Relaxed structures from a DFT study of Rh substituting for Al at the asymmetric 52.2° grain boundary (3 -4 0)/(2 -11 10) (Σ75) in CsCl-type RhAl

They can include metastable forms and reference structures, such as a clean host or a free molecule. Learned potentials proposed many of the starting structures, and made any amorphous part.

A form of the boundary (Al143Rh159), relaxed in r2SCAN:
302
Lattice="8.9356 0 -0.0067 -2.9785 14.8927 0.0101 -4.2719 4.994 30.7357" pbc="T T T"
Rh 0 0 0
Rh 2.977 0.002 0.006
Al -1.5 12.8 0.318
Al 1.485 12.802 0.317
Al 4.459 12.797 0.319
Rh 2.975 10.722 0.646
Rh -0.009 10.723 0.651
Rh 5.952 10.717 0.66
Al -1.489 8.643 0.944
Al 1.488 8.643 0.945
Al 4.475 8.645 0.943
Rh 5.968 6.549 1.155
Rh 0.012 6.553 1.154
Rh 2.989 6.552 1.161
Al 1.502 4.46 1.42
Al 4.472 4.454 1.414
Al 7.468 4.457 1.419
Rh 0.003 2.392 1.737
Rh 5.954 2.371 1.739
Rh 2.978 2.38 1.755
Al -1.513 15.192 2.077
Al 1.481 15.185 2.082
Al 4.451 15.182 2.081
Rh -0.026 13.096 2.378
Rh 2.957 13.082 2.378
Rh 5.938 13.085 2.381
Al -1.487 10.999 2.816
Al 1.465 11.001 2.781
Al 4.473 11.012 2.816
Rh 0.007 8.924 3.014
Rh 2.993 8.947 2.995
Rh 5.976 8.941 3.024
Al -1.465 6.852 3.242
Al 4.502 6.857 3.246
Al 1.526 6.86 3.272
Rh 5.979 4.728 3.442
Rh 3.003 4.744 3.481
Rh 0.039 4.751 3.472
Al 7.429 2.639 3.869
Al 1.489 2.675 3.908
Al 4.452 2.653 3.898
Rh -3.008 15.501 4.079
Rh -0.038 15.492 4.106
Rh 2.94 15.461 4.109
Al -1.55 13.383 4.457
Al 1.419 13.354 4.45
Al 4.427 13.389 4.478
Rh -0.009 11.287 4.829
Rh 2.963 11.289 4.831
Rh 5.955 11.307 4.874
Al 1.528 9.243 5.197
Al 4.553 9.245 5.23
Rh 0.042 7.11 5.275
Rh 6.029 7.126 5.268
Rh 3.071 7.16 5.262
Al -1.465 9.246 5.439
Al -1.443 5.004 5.453
Al 4.534 5.022 5.488
Al 1.618 5.047 5.575
Rh -0.021 2.889 5.893
Rh 5.935 2.91 5.871
Rh 2.978 2.996 5.98
Al -1.513 15.849 6.252
Al 1.348 15.78 6.261
Al 4.349 15.792 6.335
Rh -0.115 13.696 6.412
Rh 2.825 13.703 6.404
Rh -3.04 13.832 6.38
Al 4.278 11.485 7.001
Rh 6.084 5.185 7.338
Rh 3.107 9.245 7.294
Rh 0.232 9.463 7.308
Rh 0.061 5.097 7.409
Al 1.447 7.243 7.36
Rh 3.325 5.568 7.536
Al 4.973 7.584 7.563
Rh -1.396 7.355 7.653
Rh -2.677 9.921 7.669
Al -0.804 11.761 7.896
Rh 1.817 11.61 8.05
Rh 2.534 16.16 8.275
Al 0.474 2.804 8.606
Rh -3.139 12.634 8.589
Al -1.548 14.57 8.608
Al 3.455 13.592 8.671
Rh 0.904 14.121 8.719
Rh 2.763 1.858 8.776
Al 4.45 3.701 8.753
Rh -3.844 15.554 8.77
Rh 6.982 3.396 9.113
Rh 1.793 4.773 9.492
Al -0.789 5.578 9.564
Al 3.204 6.922 9.633
Rh 5.679 6.229 9.679
Rh 0.731 7.607 9.715
Al 2.256 9.71 9.713
Al -1.767 8.363 9.759
Rh 4.692 8.973 9.93
Rh -0.182 10.356 10.061
Al -2.653 10.947 10.181
Rh 3.789 11.718 10.377
Al 1.348 12.407 10.391
Rh -1.112 13.085 10.587
Al -3.598 13.853 10.669
Rh 2.848 14.574 10.804
Al 0.358 15.242 10.792
Rh -2.084 15.914 10.929
Al 4.337 16.615 10.943
Rh 4.824 2.399 11.034
Al 2.36 3.066 11.1
Al 6.277 4.444 11.345
Rh -0.161 3.786 11.361
Rh 3.796 5.185 11.531
Al 1.29 5.896 11.598
Rh -1.211 6.606 11.773
Al 5.232 7.314 11.813
Rh 2.754 7.991 11.895
Al 0.304 8.684 11.952
Rh -2.165 9.364 12.114
Al 4.275 10.044 12.171
Rh 1.805 10.738 12.298
Al -0.647 11.421 12.371
Rh -3.134 12.125 12.515
Al 3.317 12.834 12.567
Rh 0.845 13.531 12.724
Al -1.63 14.229 12.775
Rh -4.107 14.928 12.92
Al 2.326 15.64 12.99
Rh -0.141 16.315 13.096
Al -2.627 16.997 13.166
Rh 6.786 2.796 13.29
Al 4.309 3.492 13.322
Rh 1.821 4.185 13.488
Al -0.666 4.879 13.569
Rh 5.782 5.579 13.69
Al 3.295 6.271 13.744
Rh 0.813 6.981 13.889
Al -1.671 7.672 14
Rh 4.783 8.368 14.081
Al 2.305 9.057 14.168
Rh -0.169 9.751 14.284
Al -2.644 10.451 14.374
Rh 3.813 11.143 14.471
Al 1.332 11.838 14.555
Rh -1.148 12.532 14.679
Al -3.623 13.235 14.771
Rh 2.83 13.927 14.874
Al 0.341 14.624 14.978
Rh -2.134 15.316 15.08
Al -4.621 16.012 15.179
Rh 1.826 16.709 15.267
Al 2.32 2.505 15.365
Rh -0.164 3.194 15.463
Al 6.283 3.891 15.551
Rh 3.796 4.587 15.65
Al 1.321 5.279 15.751
Rh -1.167 5.976 15.856
Al 5.285 6.668 15.959
Rh 2.811 7.371 16.05
Al 0.33 8.065 16.175
Rh -2.15 8.76 16.258
Al 4.306 9.452 16.356
Rh 1.831 10.152 16.445
Al -0.642 10.846 16.562
Rh -3.121 11.535 16.648
Al 3.333 12.231 16.73
Rh 0.849 12.922 16.841
Al -1.632 13.632 16.986
Rh -4.12 14.324 17.04
Al 2.328 15.024 17.161
Rh -0.159 15.718 17.242
Al -2.647 16.411 17.408
Rh -5.123 17.107 17.439
Al 4.289 2.906 17.563
Rh 1.803 3.588 17.634
Al -0.664 4.263 17.74
Rh 5.769 4.975 17.81
Al 3.292 5.674 17.955
Rh 0.817 6.372 18.006
Al -1.655 7.069 18.163
Rh 4.796 7.778 18.215
Al 2.309 8.482 18.359
Rh -0.143 9.165 18.431
Al -2.613 9.859 18.559
Rh 3.827 10.539 18.615
Al 1.358 11.219 18.777
Rh -1.092 11.912 18.835
Al -3.57 12.589 18.917
Rh 2.873 13.297 18.957
Al 0.372 14.007 19.132
Rh -2.134 14.718 19.199
Al -4.614 15.459 19.385
Rh 1.823 16.117 19.369
Al -0.697 16.837 19.63
Rh -3.162 17.504 19.696
Al -2.675 3.287 19.787
Rh 3.746 3.989 19.8
Al 1.305 4.661 19.937
Rh -1.186 5.329 19.926
Al 5.26 6.05 20.061
Rh 2.774 6.818 20.143
Al 0.314 7.496 20.339
Rh -2.127 8.185 20.353
Al 4.315 8.956 20.549
Rh 1.844 9.547 20.669
Rh -3.03 10.93 20.8
Al -0.594 10.193 21.017
Al 3.429 11.54 20.971
Rh 0.931 12.296 21.015
Al -1.542 12.981 21.096
Rh -4.017 13.674 21.051
Al 2.451 14.325 21.166
Rh -0.13 15.13 21.238
Rh -5.32 16.507 21.616
Rh 5.506 4.349 21.96
Rh 0.759 5.782 22.011
Al -2.788 16.202 21.977
Rh -1.101 18.045 21.953
Al 3.21 5.333 22.122
Al -1.793 6.311 22.059
Rh 4.801 7.269 22.14
Al 1.188 17.099 22.124
Rh -0.872 3.743 22.455
Rh -0.155 8.293 22.679
Al 2.466 8.142 22.833
Rh 4.339 9.982 23.061
Rh 3.058 12.548 23.077
Al -3.311 12.319 23.166
Rh -1.663 14.335 23.194
Rh 1.602 14.806 23.321
Rh 1.43 10.44 23.422
Rh -1.444 10.658 23.435
Al 0.215 12.66 23.37
Rh -4.422 14.718 23.391
Al -2.616 8.418 23.729
Rh 4.702 6.071 24.35
Rh -1.163 6.2 24.326
Rh 1.777 6.207 24.318
Al -2.687 4.111 24.395
Al 0.314 4.123 24.469
Al 3.176 4.054 24.478
Rh -1.316 16.907 24.75
Rh 1.683 17.014 24.836
Rh -4.273 16.993 24.859
Al -2.872 14.881 25.242
Al 0.044 14.856 25.155
Al 3.127 10.657 25.291
Al 3.106 14.899 25.277
Al -2.891 10.658 25.5
Al 0.134 10.66 25.533
Rh -1.409 12.743 25.468
Rh -4.367 12.777 25.462
Rh 1.62 12.793 25.455
Rh -4.293 8.596 25.856
Rh -1.301 8.614 25.898
Rh 1.671 8.616 25.901
Al -2.765 6.514 26.252
Al 0.243 6.549 26.28
Al 3.212 6.52 26.273
Rh -1.278 4.442 26.62
Rh 1.7 4.411 26.624
Rh 4.67 4.402 26.651
Al 0.173 17.228 26.822
Al -2.79 17.25 26.832
Al -5.767 17.264 26.861
Rh -1.341 15.159 27.249
Rh -4.317 15.175 27.288
Rh 1.623 15.152 27.258
Al -2.84 13.046 27.483
Al 0.136 13.043 27.458
Al 3.127 13.051 27.487
Rh -4.314 10.962 27.706
Rh -1.33 10.956 27.735
Rh 1.655 10.979 27.716
Al -2.811 8.891 27.914
Al 0.197 8.902 27.949
Al 3.149 8.904 27.914
Rh -4.275 6.818 28.349
Rh -1.294 6.821 28.351
Rh 1.689 6.807 28.352
Al -2.789 4.721 28.648
Al 0.181 4.718 28.648
Al 3.175 4.711 28.653
Rh -4.292 17.532 28.991
Rh -1.316 17.523 28.975
Rh 1.659 17.511 28.992
Al -5.805 15.446 29.311
Al -2.81 15.449 29.315
Al 0.16 15.443 29.31
Rh -4.305 13.354 29.575
Rh -1.326 13.351 29.569
Rh 1.65 13.35 29.576
Al -2.813 11.258 29.787
Al 0.174 11.26 29.785
Al 3.151 11.26 29.785
Rh -4.29 9.186 30.069
Rh -1.313 9.181 30.083
Rh 1.672 9.18 30.079
Al -2.797 7.106 30.41
Al 0.177 7.101 30.413
Al 3.162 7.103 30.412
Rh 1.663 5.008 30.713

A form of the boundary (Al157Rh173), relaxed in r2SCAN:
330
Lattice="8.9356 0 0.0026 -2.9785 14.8927 -0.0033 0.7427 10.7886 33.5355" pbc="T T T"
Rh 0 0 0
Rh 5.961 0.002 0.004
Al -1.508 12.812 0.308
Al 1.467 12.813 0.309
Al 4.451 12.811 0.304
Rh -0.025 10.713 0.579
Rh 2.95 10.715 0.576
Rh 5.935 10.72 0.575
Al -1.502 8.626 0.867
Al 1.475 8.626 0.865
Al 4.451 8.626 0.874
Rh 5.967 6.548 1.216
Rh 0.01 6.561 1.196
Rh 2.99 6.552 1.205
Al 1.509 4.476 1.507
Al 4.51 4.472 1.516
Al 7.466 4.473 1.516
Rh 0.018 2.375 1.767
Rh 3.006 2.38 1.752
Rh 5.986 2.375 1.77
Al -1.516 15.178 2.103
Al 1.483 15.175 2.1
Al 4.497 15.181 2.111
Rh -0.026 13.093 2.366
Rh 2.957 13.096 2.36
Rh 5.934 13.107 2.365
Al -1.521 11.021 2.67
Al 1.451 11.018 2.667
Al 4.423 11.017 2.655
Rh -0.029 8.916 2.941
Rh 2.941 8.912 2.932
Rh 5.935 8.915 2.926
Al 1.501 6.836 3.365
Al 4.488 6.829 3.382
Al 7.474 6.819 3.359
Rh 0.033 4.769 3.535
Rh 3.028 4.766 3.539
Rh 6.011 4.745 3.602
Al 1.554 2.644 3.81
Al 4.531 2.657 3.848
Al 7.483 2.659 3.873
Rh 3 15.446 4.114
Rh -0.02 15.452 4.101
Rh 5.957 15.478 4.215
Al -1.539 13.433 4.547
Al 1.451 13.386 4.537
Al 4.422 13.417 4.524
Rh -0.053 11.323 4.702
Rh 2.905 11.331 4.69
Rh 5.885 11.329 4.652
Al 1.393 9.193 5.018
Al 4.395 9.196 4.956
Al 7.379 9.186 5.007
Rh 0.022 7.112 5.393
Rh 3.021 7.125 5.45
Rh 5.994 7.079 5.411
Al 1.628 5.059 5.642
Rh 0.143 2.998 5.736
Al 4.548 4.992 5.741
Rh 3.053 2.946 5.786
Rh 6.065 2.86 5.923
Al 7.551 5.021 5.967
Al 1.473 15.661 6.048
Rh 5.842 13.573 6.593
Rh -0.094 13.669 6.569
Rh 2.963 13.775 6.63
Al -1.629 11.619 6.805
Al 4.33 11.602 6.813
Al 4.604 15.819 6.76
Rh 2.827 9.551 6.918
Rh 5.755 9.566 6.854
Rh -0.19 9.607 6.999
Al 1.342 11.645 6.972
Rh -1.7 15.774 7.084
Al 4.733 7.129 7.662
Rh 0.64 5.393 7.767
Al 1.734 3.041 7.888
Rh 3.409 4.869 8.043
Rh 1.145 16.78 8.042
Rh 8.049 3.149 8.099
Al 5.658 3.819 8.165
Rh 6.992 5.916 8.361
Al -0.096 7.723 8.545
Rh 2.401 7.375 8.625
Rh 2.941 12.024 8.812
Al -1.954 13.734 8.91
Rh 6.461 8.575 9.02
Al 4.024 9.515 8.994
Rh 5.665 11.533 9.025
Al 1.975 14.678 9.13
Rh 1.361 9.945 9.186
Al -1.002 10.596 9.194
Rh 0.328 12.75 9.307
Rh 4.464 14.233 9.317
Al 5.868 16.288 9.619
Rh -0.592 15.67 9.727
Rh 3.263 16.966 9.962
Al 0.787 17.853 10.117
Rh 1.283 3.583 10.189
Al 7.729 4.248 10.226
Rh 5.259 4.952 10.42
Al 2.816 5.659 10.383
Rh 0.349 6.269 10.594
Al 6.836 6.928 10.719
Rh 4.373 7.705 10.807
Al 1.893 8.325 10.888
Rh -0.583 9.015 11.09
Al 5.871 9.82 11.06
Rh 3.378 10.489 11.192
Al 0.897 11.177 11.239
Al 4.841 12.57 11.21
Rh 7.349 11.87 11.361
Rh 2.371 13.239 11.436
Al -0.107 13.947 11.479
Rh 6.33 14.622 11.633
Al 3.856 15.273 11.649
Rh 1.342 16.011 11.899
Al -1.143 16.704 11.936
Rh 5.311 17.392 12.09
Al 2.831 18.082 12.157
Al 0.84 4.601 12.432
Rh 0.331 18.822 12.358
Rh 7.304 5.276 12.571
Al 4.824 6.004 12.645
Rh 2.36 6.685 12.769
Al -0.112 7.353 12.851
Rh 6.333 8.078 12.98
Al 3.862 8.789 13.011
Rh 1.388 9.474 13.176
Al 7.831 10.187 13.215
Rh 5.351 10.874 13.329
Al 2.864 11.583 13.377
Rh 0.387 12.262 13.512
Al 6.825 12.957 13.55
Rh 4.353 13.631 13.646
Al 1.873 14.321 13.703
Rh -0.632 15.013 13.86
Al 5.83 15.699 13.909
Rh 3.35 16.393 14.056
Al 0.869 17.082 14.138
Rh -1.621 17.787 14.282
Al 4.836 18.463 14.365
Rh 2.351 19.181 14.497
Al 2.851 4.994 14.613
Rh 0.371 5.683 14.724
Al 6.82 6.39 14.812
Rh 4.343 7.092 14.927
Al 1.867 7.791 15.015
Rh 8.321 8.48 15.124
Al 5.836 9.189 15.207
Rh 3.365 9.878 15.318
Al 0.877 10.572 15.397
Rh 7.331 11.262 15.5
Al 4.845 11.956 15.576
Rh 2.367 12.645 15.677
Al -0.12 13.338 15.759
Rh 6.327 14.024 15.855
Al 3.849 14.713 15.931
Rh 1.364 15.404 16.038
Al -1.114 16.097 16.139
Rh 5.336 16.791 16.242
Al 2.858 17.48 16.334
Rh 0.375 18.185 16.448
Al -2.105 18.877 16.554
Rh 4.347 19.581 16.655
Al 1.866 20.284 16.765
Rh 2.363 6.095 16.879
Al 8.814 6.799 16.98
Rh 6.335 7.491 17.085
Al 3.852 8.196 17.2
Rh 1.374 8.885 17.292
Al 7.824 9.579 17.395
Rh 5.346 10.272 17.495
Al 2.861 10.963 17.603
Rh 0.382 11.652 17.679
Al 6.83 12.338 17.775
Rh 4.343 13.031 17.856
Al 1.865 13.72 17.958
Rh -0.621 14.414 18.034
Al 5.833 15.104 18.137
Rh 3.345 15.798 18.216
Al 0.874 16.487 18.327
Rh -1.612 17.196 18.41
Al 4.843 17.885 18.519
Rh 2.366 18.584 18.606
Al -0.11 19.286 18.722
Rh 6.339 19.993 18.81
Al 3.859 20.682 18.92
Rh 4.359 6.495 19.037
Al 1.874 7.213 19.169
Rh 8.331 7.889 19.252
Al 5.841 8.594 19.396
Rh 3.36 9.283 19.477
Al 0.879 9.977 19.624
Rh 7.341 10.663 19.673
Al 4.837 11.355 19.831
Rh 2.357 12.045 19.888
Al -0.115 12.719 19.984
Rh 6.323 13.414 20.022
Al 3.846 14.093 20.157
Rh 1.359 14.802 20.205
Al -1.121 15.489 20.318
Rh 5.321 16.202 20.358
Al 2.848 16.887 20.523
Rh 0.377 17.598 20.553
Al 6.822 18.323 20.682
Rh 4.35 18.991 20.765
Al 1.886 19.672 20.889
Rh -0.595 20.4 20.963
Al 5.87 21.075 21.101
Rh 6.378 6.854 21.176
Al 3.878 7.594 21.376
Rh 1.399 8.284 21.444
Al 7.853 8.972 21.597
Rh 5.367 9.665 21.635
Al 2.854 10.403 21.885
Rh 0.379 11.054 21.9
Al 6.817 11.729 22.055
Rh 4.339 12.437 22.098
Rh -0.64 13.806 22.173
Al 1.868 13.106 22.324
Al 5.812 14.499 22.295
Rh 3.331 15.187 22.342
Rh 7.292 16.661 22.444
Al 0.838 15.856 22.474
Al 4.816 17.351 22.646
Rh 2.336 17.971 22.727
Al -0.127 18.748 22.814
Rh 6.361 19.407 22.94
Rh 1.45 20.724 23.114
Al 3.893 20.017 23.151
Al -1.019 21.428 23.308
Rh 5.426 22.093 23.345
Al 5.923 7.823 23.417
Rh 3.447 8.71 23.572
Rh 7.301 10.006 23.807
Al 0.842 9.388 23.915
Rh 2.246 11.443 24.217
Rh 6.382 12.926 24.226
Al 7.712 15.08 24.34
Rh 5.349 15.731 24.347
Al 4.735 10.998 24.403
Rh 1.045 14.143 24.509
Al 2.685 16.161 24.54
Rh 0.248 17.101 24.514
Al 8.664 11.942 24.624
Rh 3.769 13.652 24.721
Rh 4.308 18.301 24.908
Al 6.805 17.953 24.989
Rh -0.283 19.76 25.173
Al 1.052 21.857 25.368
Rh -1.339 22.527 25.434
Rh 5.565 8.896 25.491
Rh 3.301 20.807 25.491
Al 4.976 22.635 25.646
Rh 6.07 20.283 25.767
Al 1.977 18.547 25.872
Rh 8.409 9.902 26.45
Rh 6.899 16.069 26.534
Al 5.368 14.031 26.562
Rh 3.882 16.125 26.616
Al 2.379 14.074 26.721
Al 8.339 14.057 26.729
Rh 0.955 16.11 26.68
Al 2.106 9.857 26.774
Rh 3.747 11.901 26.903
Rh 0.868 12.103 26.941
Rh 6.804 12.007 26.965
Al 5.237 10.015 27.486
Al -0.841 20.655 27.566
Rh 0.645 22.816 27.61
Rh 3.657 22.73 27.748
Al 2.162 20.684 27.793
Rh 6.567 22.678 27.797
Al 5.082 20.617 27.891
Rh 0.716 18.597 28.123
Rh 3.689 18.551 28.084
Rh 6.687 18.564 28.141
Al -0.67 16.49 28.527
Al 5.317 16.483 28.515
Al 2.314 16.48 28.578
Rh 3.805 14.345 28.844
Rh 6.762 14.353 28.831
Rh 0.824 14.347 28.882
Al 8.249 12.243 28.986
Al 2.287 12.259 29.009
Al 5.259 12.29 28.997
Rh 0.752 10.198 29.319
Rh 3.71 10.23 29.42
Rh 6.729 10.224 29.432
Al -0.773 23.017 29.661
Al 2.179 23.019 29.685
Al 5.156 23.032 29.724
Rh 0.699 20.931 29.932
Rh 3.681 20.91 29.994
Rh 6.676 20.907 29.999
Al 2.221 18.847 30.152
Al 5.208 18.84 30.168
Al -0.764 18.857 30.175
Rh 0.775 16.761 30.608
Rh 3.769 16.764 30.601
Rh 6.739 16.76 30.593
Al 2.287 14.659 30.878
Al 5.259 14.658 30.867
Al 8.231 14.655 30.864
Rh 0.776 12.569 31.169
Rh 3.752 12.58 31.174
Rh 6.736 12.583 31.168
Al 2.213 10.495 31.423
Al 5.226 10.501 31.434
Al 8.225 10.498 31.431
Rh 0.723 23.301 31.764
Rh 3.704 23.296 31.781
Rh 6.692 23.301 31.767
Al -0.757 21.203 32.017
Al 2.2 21.204 32.017
Al 5.201 21.2 32.027
Rh 0.742 19.128 32.318
Rh 3.72 19.124 32.328
Rh 6.7 19.115 32.338
Al 8.212 17.05 32.667
Al 2.259 17.05 32.66
Al 5.235 17.05 32.669
Rh 0.775 14.956 32.959
Rh 3.759 14.961 32.957
Rh 6.735 14.963 32.955
Al 2.258 12.865 33.23
Al 5.243 12.863 33.225
Al 8.217 12.864 33.226
Rh 0.749 25.674 33.529
